Relaxed structures from a DFT study of Si(nPr)Cl3 adsorbed on α-cristobalite SiO2(101) with 4.9 single silanols per nm²

They can include metastable forms and reference structures, such as a clean host or a free molecule. Learned potentials proposed many of the starting structures, and made any amorphous part.

A slab (C3Cl3H23O64Si33), relaxed in r2SCAN+rVV10 with the first 40 atoms held:
126
Lattice="12.8567 0 0 -2.0524 12.6918 0 0 0 29" pbc="T T F"
H 7.08 2.814 5
H 3.353 5.987 5
H -0.375 9.16 5
H 8.755 12.333 5
H 1.73 0.184 5.474
H 10.859 3.357 5.474
H 7.132 6.53 5.474
H 3.405 9.703 5.474
O 5.86 1.102 6.332
O 2.133 4.275 6.332
O 11.262 7.448 6.332
O 7.535 10.621 6.332
Si 6.589 2.542 6.355
Si 2.862 5.715 6.355
Si -0.866 8.888 6.355
Si 8.264 12.061 6.355
Si 2.254 0.294 6.843
O 9.267 0.518 6.773
Si 11.383 3.467 6.843
O 5.539 3.691 6.773
Si 7.656 6.64 6.843
O 1.812 6.864 6.773
Si 3.929 9.813 6.843
O 10.941 10.037 6.773
O 0 2.816 6.898
O 9.129 5.989 6.898
O 5.402 9.162 6.898
O 1.675 12.335 6.898
Si 5.232 0.017 7.345
O 2.383 1.84 7.29
Si 1.505 3.19 7.345
O 11.512 5.013 7.29
Si 10.634 6.363 7.345
O 7.785 8.186 7.29
Si 6.907 9.536 7.345
O 4.058 11.358 7.29
O 7.806 2.577 7.414
O 4.078 5.75 7.414
O 0.351 8.923 7.414
O 9.48 12.096 7.414
Si 9.105 1.718 7.853
O 10.407 2.674 7.864
Si 5.377 4.894 7.851
O 6.681 5.846 7.865
Si 1.646 8.064 7.851
O 2.955 9.013 7.866
Si 10.782 11.239 7.852
O -0.773 12.195 7.862
O 5.269 0.656 8.824
O 1.543 3.827 8.826
O 10.639 6.994 8.83
O 6.939 10.149 8.836
O 8.911 1.142 9.349
O 1.404 7.497 9.343
O 5.175 4.338 9.354
O 10.605 10.674 9.353
O 0.078 2.146 10.208
O 1.822 11.611 10.211
Si 4.612 0.361 10.262
Si 0.873 3.557 10.262
O 9.225 5.326 10.284
Si 10.002 6.75 10.291
O 5.514 8.466 10.268
Si 6.299 9.886 10.291
O 3.553 1.529 10.609
O -0.143 4.757 10.611
O 5.267 11.085 10.622
O 8.987 7.95 10.653
Si 9.396 1.333 10.883
Si 5.649 4.498 10.892
Si 1.925 7.654 10.866
Si -1.76 10.882 10.883
O 3.397 7.01 10.993
O 10.874 0.727 11.105
O 7.128 3.895 11.105
O -0.287 10.268 11.111
O 9.5 2.894 11.282
O 2.067 9.207 11.295
O -1.639 12.448 11.27
O 5.772 0.396 11.39
Si 12.414 1.12 11.356
O 2.029 3.538 11.396
Si 8.669 4.275 11.389
O 5.739 6.044 11.365
O 11.187 6.76 11.389
Si 4.91 7.434 11.359
O 7.453 9.906 11.419
Si 1.265 10.606 11.364
Si 3.345 2.665 11.747
O 8.361 0.527 11.83
O 4.622 3.652 11.812
Si -0.371 5.876 11.762
O 0.914 6.858 11.846
Si 8.804 9.088 11.802
O 10.049 10.115 11.833
Si 5.038 12.222 11.753
O -0.248 1.835 12.811
O 5.051 8.223 12.777
O 1.488 11.331 12.811
O 8.793 4.92 12.877
H 3.287 1.009 13.243
H 0.635 1.766 13.196
O 3.049 1.943 13.179
H 9.683 5.076 13.217
O -0.712 5.151 13.176
H 2.388 11.28 13.162
O 4.692 11.513 13.18
H -0.436 4.233 13.279
O 8.708 8.443 13.279
H 5.085 10.647 13.335
H 8.15 7.67 13.405
H 4.893 7.72 13.584
H 6.425 3.886 13.783
H 8.39 2.272 14.005
Cl 3.539 5.572 14.344
H 5.36 2.803 14.66
C 6.086 3.614 14.788
H 7.344 1.137 14.856
C 8.01 1.993 14.989
Si 5.184 5.065 15.466
Cl 6.403 6.727 15.48
H 8.856 1.669 15.597
C 7.281 3.164 15.636
H 7.973 4.002 15.761
H 6.94 2.886 16.637
Cl 4.555 4.748 17.376

A slab (C3Cl3H23O64Si33), relaxed in r2SCAN+rVV10 with the first 40 atoms held:
126
Lattice="12.8567 0 0 -2.0524 12.6918 0 0 0 29" pbc="T T F"
H 7.08 2.814 5
H 3.353 5.987 5
H -0.375 9.16 5
H 8.755 12.333 5
H 1.73 0.184 5.474
H 10.859 3.357 5.474
H 7.132 6.53 5.474
H 3.405 9.703 5.474
O 5.86 1.102 6.332
O 2.133 4.275 6.332
O 11.262 7.448 6.332
O 7.535 10.621 6.332
Si 6.589 2.542 6.355
Si 2.862 5.715 6.355
Si -0.866 8.888 6.355
Si 8.264 12.061 6.355
Si 2.254 0.294 6.843
O 9.267 0.518 6.773
Si 11.383 3.467 6.843
O 5.539 3.691 6.773
Si 7.656 6.64 6.843
O 1.812 6.864 6.773
Si 3.929 9.813 6.843
O 10.941 10.037 6.773
O 0 2.816 6.898
O 9.129 5.989 6.898
O 5.402 9.162 6.898
O 1.675 12.335 6.898
Si 5.232 0.017 7.345
O 2.383 1.84 7.29
Si 1.505 3.19 7.345
O 11.512 5.013 7.29
Si 10.634 6.363 7.345
O 7.785 8.186 7.29
Si 6.907 9.536 7.345
O 4.058 11.358 7.29
O 7.806 2.577 7.414
O 4.078 5.75 7.414
O 0.351 8.923 7.414
O 9.48 12.096 7.414
Si 9.105 1.718 7.853
O 10.407 2.674 7.864
Si 5.377 4.894 7.851
O 6.682 5.846 7.865
Si 1.646 8.064 7.851
O 2.955 9.013 7.866
Si 10.782 11.239 7.852
O -0.773 12.195 7.862
O 5.268 0.655 8.824
O 1.543 3.826 8.826
O 10.639 6.994 8.83
O 6.939 10.149 8.837
O 8.91 1.143 9.35
O 1.403 7.497 9.343
O 5.175 4.339 9.355
O 10.604 10.674 9.353
O 0.078 2.144 10.208
O 1.822 11.61 10.211
Si 4.612 0.359 10.262
Si 0.873 3.555 10.262
O 9.226 5.323 10.282
Si 10.002 6.748 10.29
O 5.513 8.464 10.267
Si 6.299 9.884 10.291
O 3.552 1.527 10.609
O -0.144 4.755 10.611
O 5.267 11.084 10.623
O 8.986 7.947 10.653
Si 9.395 1.332 10.884
Si 5.648 4.498 10.893
Si 1.924 7.653 10.866
Si 11.096 10.881 10.883
O 3.397 7.009 10.992
O 10.873 0.727 11.105
O 7.129 3.896 11.107
O -0.287 10.267 11.111
O 9.499 2.893 11.285
O 2.066 9.205 11.297
O -1.64 12.446 11.272
O 5.772 0.395 11.389
Si 12.414 1.119 11.356
O 2.029 3.536 11.396
Si 8.67 4.275 11.389
O 5.738 6.044 11.368
O 11.187 6.759 11.388
Si 4.909 7.434 11.359
O 7.453 9.903 11.42
Si 1.264 10.605 11.364
Si 3.344 2.662 11.747
O 8.36 0.526 11.83
O 4.622 3.65 11.811
Si -0.372 5.875 11.762
O 0.914 6.856 11.846
Si 8.803 9.085 11.802
O 10.048 10.112 11.833
Si 5.038 12.22 11.754
O -0.249 1.835 12.811
O 5.049 8.225 12.776
O 1.487 11.331 12.81
O 8.797 4.924 12.876
H 3.284 1.006 13.241
H 0.634 1.766 13.196
O 3.049 1.94 13.179
O -0.714 5.149 13.176
H 9.689 5.071 13.215
H 2.387 11.28 13.162
O 4.691 11.511 13.179
H -0.436 4.232 13.279
O 8.708 8.438 13.278
H 5.081 10.642 13.332
H 8.173 7.648 13.398
H 4.911 7.721 13.586
H 6.418 3.88 13.779
H 8.394 2.282 14.004
Cl 3.526 5.558 14.334
H 5.361 2.792 14.66
C 6.081 3.609 14.785
H 7.358 1.141 14.86
C 8.017 2.003 14.989
Si 5.17 5.057 15.458
Cl 6.385 6.722 15.469
H 8.867 1.687 15.597
C 7.28 3.17 15.633
H 7.966 4.013 15.756
H 6.942 2.892 16.636
Cl 4.541 4.741 17.369

A slab (C3Cl3H23O64Si33), relaxed in r2SCAN+rVV10 with the first 40 atoms held:
126
Lattice="12.8567 0 0 -2.0524 12.6918 0 0 0 29" pbc="T T F"
H 7.08 2.814 5
H 3.353 5.987 5
H -0.375 9.16 5
H 8.755 12.333 5
H 1.73 0.184 5.474
H 10.859 3.357 5.474
H 7.132 6.53 5.474
H 3.405 9.703 5.474
O 5.86 1.102 6.332
O 2.133 4.275 6.332
O 11.262 7.448 6.332
O 7.535 10.621 6.332
Si 6.589 2.542 6.355
Si 2.862 5.715 6.355
Si -0.866 8.888 6.355
Si 8.264 12.061 6.355
Si 2.254 0.294 6.843
O 9.267 0.518 6.773
Si 11.383 3.467 6.843
O 5.539 3.691 6.773
Si 7.656 6.64 6.843
O 1.812 6.864 6.773
Si 3.929 9.813 6.843
O 10.941 10.037 6.773
O 0 2.816 6.898
O 9.129 5.989 6.898
O 5.402 9.162 6.898
O 1.675 12.335 6.898
Si 5.232 0.017 7.345
O 2.383 1.84 7.29
Si 1.505 3.19 7.345
O 11.512 5.013 7.29
Si 10.634 6.363 7.345
O 7.785 8.186 7.29
Si 6.907 9.536 7.345
O 4.058 11.358 7.29
O 7.806 2.577 7.414
O 4.078 5.75 7.414
O 0.351 8.923 7.414
O 9.48 12.096 7.414
Si 9.101 1.719 7.844
O 10.408 2.67 7.867
Si 5.381 4.893 7.851
O 6.681 5.851 7.862
Si 1.651 8.065 7.855
O 2.953 9.02 7.863
Si 10.778 11.238 7.855
O -0.774 12.191 7.864
O 5.245 0.651 8.828
O 1.538 3.806 8.836
O 10.655 6.996 8.829
O 6.934 10.181 8.822
O 8.858 1.137 9.329
O 5.215 4.319 9.35
O 1.466 7.494 9.357
O 10.574 10.681 9.358
O 5.484 8.497 10.215
Si 4.582 0.403 10.275
O 0.089 2.146 10.264
Si 0.889 3.556 10.289
O 9.244 5.305 10.26
Si 10.007 6.735 10.279
Si 6.262 9.916 10.258
O 1.748 11.675 10.25
O 3.568 1.609 10.622
O -0.127 4.77 10.614
O 8.976 7.928 10.627
O 5.232 11.107 10.606
Si 9.375 1.309 10.848
Si 5.691 4.534 10.883
Si 1.944 7.696 10.893
Si 11.051 10.864 10.897
O 10.842 0.658 10.996
O 7.16 3.915 11.146
O 3.422 7.094 11.13
O -0.332 10.251 11.108
Si 12.355 1.101 11.349
O 9.522 2.864 11.263
O 5.812 6.099 11.261
O 2.046 9.261 11.281
O -1.702 12.42 11.327
O 5.751 0.411 11.393
O 2.037 3.557 11.425
Si 8.715 4.259 11.385
O 11.175 6.76 11.398
Si 4.968 7.47 11.366
O 7.421 9.929 11.387
Si 1.207 10.636 11.379
Si 5.011 12.235 11.749
O 8.338 0.537 11.818
Si 3.39 2.734 11.784
O 4.628 3.771 11.82
Si -0.361 5.894 11.758
O 0.905 6.897 11.841
Si 8.737 9.067 11.756
O 10.01 10.06 11.84
O 12.493 1.874 12.775
O 5.194 8.172 12.821
O 1.361 11.323 12.846
O 8.95 4.902 12.865
O 3.307 2.054 13.248
H 9.859 4.867 13.197
O -0.71 5.174 13.175
H 6.094 8.12 13.171
O 8.371 8.374 13.184
H 2.257 11.391 13.2
O 4.695 11.533 13.183
H 2.904 1.184 13.313
H -0.317 4.307 13.335
H 5.017 10.634 13.317
H 8.812 7.55 13.411
H 12.097 1.463 13.551
H 8.126 2.377 13.803
H 6.409 4.26 13.97
Cl 8.237 12.559 14.463
H 7.199 1.208 14.729
H 5.327 3.07 14.691
C 7.9 2.046 14.823
C 6.092 3.815 14.915
Si 9.469 1.413 15.544
H 5.635 4.6 15.52
Cl 10.879 2.91 15.563
C 7.284 3.196 15.632
H 8.041 3.966 15.809
H 6.982 2.825 16.616
Cl 9.221 0.76 17.456

A slab (C3Cl3H23O64Si33), relaxed in r2SCAN+rVV10 with the first 40 atoms held:
126
Lattice="12.8567 0 0 -2.0524 12.6918 0 0 0 29" pbc="T T F"
H 7.08 2.814 5
H 3.353 5.987 5
H -0.375 9.16 5
H 8.755 12.333 5
H 1.73 0.184 5.474
H 10.859 3.357 5.474
H 7.132 6.53 5.474
H 3.405 9.703 5.474
O 5.86 1.102 6.332
O 2.133 4.275 6.332
O 11.262 7.448 6.332
O 7.535 10.621 6.332
Si 6.589 2.542 6.355
Si 2.862 5.715 6.355
Si -0.866 8.888 6.355
Si 8.264 12.061 6.355
Si 2.254 0.294 6.843
O 9.267 0.518 6.773
Si 11.383 3.467 6.843
O 5.539 3.691 6.773
Si 7.656 6.64 6.843
O 1.812 6.864 6.773
Si 3.929 9.813 6.843
O 10.941 10.037 6.773
O 0 2.816 6.898
O 9.129 5.989 6.898
O 5.402 9.162 6.898
O 1.675 12.335 6.898
Si 5.232 0.017 7.345
O 2.383 1.84 7.29
Si 1.505 3.19 7.345
O 11.512 5.013 7.29
Si 10.634 6.363 7.345
O 7.785 8.186 7.29
Si 6.907 9.536 7.345
O 4.058 11.358 7.29
O 7.806 2.577 7.414
O 4.078 5.75 7.414
O 0.351 8.923 7.414
O 9.48 12.096 7.414
Si 9.106 1.72 7.848
O 10.407 2.676 7.864
Si 5.379 4.894 7.852
O 6.681 5.849 7.862
Si 1.651 8.064 7.851
O 2.952 9.022 7.862
Si 10.779 11.236 7.852
O -0.777 12.195 7.863
O 5.229 0.649 8.831
O 1.523 3.809 8.834
O 10.656 6.994 8.83
O 6.935 10.176 8.824
O 8.928 1.139 9.347
O 1.48 7.475 9.347
O 10.597 10.648 9.348
O 5.208 4.336 9.359
O 5.42 8.538 10.218
Si 6.229 9.941 10.248
Si 4.543 0.439 10.276
O 0.028 2.198 10.289
Si 0.85 3.596 10.279
O 9.173 5.351 10.253
Si 9.969 6.764 10.263
O 1.68 11.728 10.274
O 3.531 1.65 10.614
O -0.172 4.808 10.591
O 8.937 7.961 10.591
O 5.201 11.14 10.573
Si 8.963 1.668 10.875
Si 5.261 4.873 10.889
Si 1.514 8.034 10.87
O 0.658 9.396 10.943
Si 10.633 11.184 10.879
O 8.128 3.044 10.999
O 4.423 6.244 11.02
O 9.779 12.553 10.967
O 5.709 0.426 11.397
Si 11.966 1.417 11.368
O 10.457 2.004 11.392
O 1.999 3.607 11.414
Si 8.26 4.608 11.375
O 6.763 5.208 11.384
O 11.112 6.766 11.408
Si 4.517 7.815 11.365
O 3.009 8.385 11.365
O 7.368 9.934 11.396
Si 0.776 10.948 11.379
O -0.735 11.522 11.387
Si 8.687 9.067 11.749
Si 4.964 12.238 11.74
O 8.295 0.536 11.816
Si 3.331 2.756 11.789
O 4.609 3.743 11.835
Si -0.412 5.912 11.75
O 0.858 6.908 11.831
O 9.96 10.061 11.833
O -0.16 1.674 12.802
O 5.133 8.183 12.825
O 8.877 4.892 12.854
O 1.367 11.178 12.865
H 9.822 4.759 13.008
H 6.073 8.03 12.991
H 2.319 11.217 13.015
O -0.754 5.188 13.166
O 8.325 8.342 13.159
O 4.645 11.506 13.156
O 3.2 2.09 13.253
H 5.031 10.638 13.324
H 2.439 1.521 13.402
H 8.813 7.555 13.418
H -0.193 4.461 13.454
H 12.209 1.406 13.589
H 8.087 2.316 13.79
H 6.293 4.11 14.013
Cl 8.212 12.468 14.373
H 7.192 1.123 14.717
C 7.89 1.964 14.808
H 5.285 2.91 14.815
C 6.043 3.677 14.983
Cl 10.895 2.821 15.441
Si 9.48 1.324 15.474
C 7.285 3.098 15.646
H 5.6 4.464 15.597
H 8.029 3.889 15.781
H 7.04 2.724 16.644
Cl 9.297 0.684 17.398
